Relaxed point defects in KVIn2N4 (P3121)

Each is one defect in a periodic cell, named by the atoms that it adds and removes. Nearby atoms may have rearranged, and its site needn't be the most stable one. Unless it was free, the lattice is the bulk crystal's, which may come from another functional.

One interstitial Cu atom (CuIn18K9N36V9, net moment 0.8 μB), relaxed in r2SCAN with the lattice free:
73
Lattice="8.2675 4.7354 -0.0079 -0.0577 9.5706 -0.0087 -0.0059 -0.0125 13.7183" pbc="T T T"
K 4.305 7.511 0.017
N 1.521 7.132 0.84
N 7.069 7.082 0.807
N 4.253 11.88 0.814
In 4.832 4.39 1.185
In 2.035 9.216 1.194
In 7.56 9.17 1.188
N 1.252 4.435 2.162
N 6.793 4.4 2.173
V 7.509 6.057 2.234
N 3.981 9.212 2.191
N 3.768 5.855 2.341
V 1.972 6.086 2.261
N 6.51 10.647 2.343
V 4.714 10.864 2.258
N 1.033 1.111 2.358
In 2.056 2.803 3.292
In 4.707 7.561 3.333
In 7.516 12.335 3.316
N 6.783 7.012 3.623
N 1.304 6.978 3.713
N 4.051 11.786 3.689
K 5.101 4.763 4.529
K 7.833 9.578 4.529
K 2.265 9.566 4.572
N 1.335 2.64 5.328
N 4.088 7.283 5.4
N 6.811 12.152 5.387
In 7.472 6.827 5.586
In 2.029 6.678 5.739
In 4.742 11.568 5.729
N 6.54 8.41 6.738
V 1.997 3.429 6.805
N 3.793 3.666 6.757
V 4.76 8.2 6.824
N 1.052 8.329 6.772
V 7.52 12.952 6.842
N 4.099 9.887 6.871
N 1.267 5.067 6.959
N 6.876 5.125 6.973
Cu 0.166 1.175 7.717
In 4.837 5.143 7.924
In 7.57 9.86 7.931
In 2.309 9.638 7.966
N 1.581 2.285 8.257
N 4.27 7.245 8.313
N 7.04 11.945 8.269
K 4.296 11.604 9.114
K 1.55 6.708 9.175
K 6.782 6.966 9.37
N 5.363 4.62 9.965
N 8.078 9.327 9.978
N 2.634 9.418 10.035
In 1.357 3.079 10.307
In 6.864 12.705 10.321
In 4.079 7.906 10.435
N 0.381 1.41 11.319
N 5.901 10.996 11.317
V 4.236 4.734 11.41
N 3.146 6.182 11.358
V 6.972 9.543 11.437
V 1.438 9.552 11.427
N 3.164 3.28 11.462
N 0.396 8.089 11.497
N 5.884 8.104 11.584
In 1.359 6.404 12.52
In 6.877 6.359 12.509
In 4.093 11.174 12.474
N 5.346 4.852 12.849
N 2.536 9.694 12.866
N 8.081 9.666 12.865
K 1.564 2.756 13.677
K 7.039 12.28 13.687
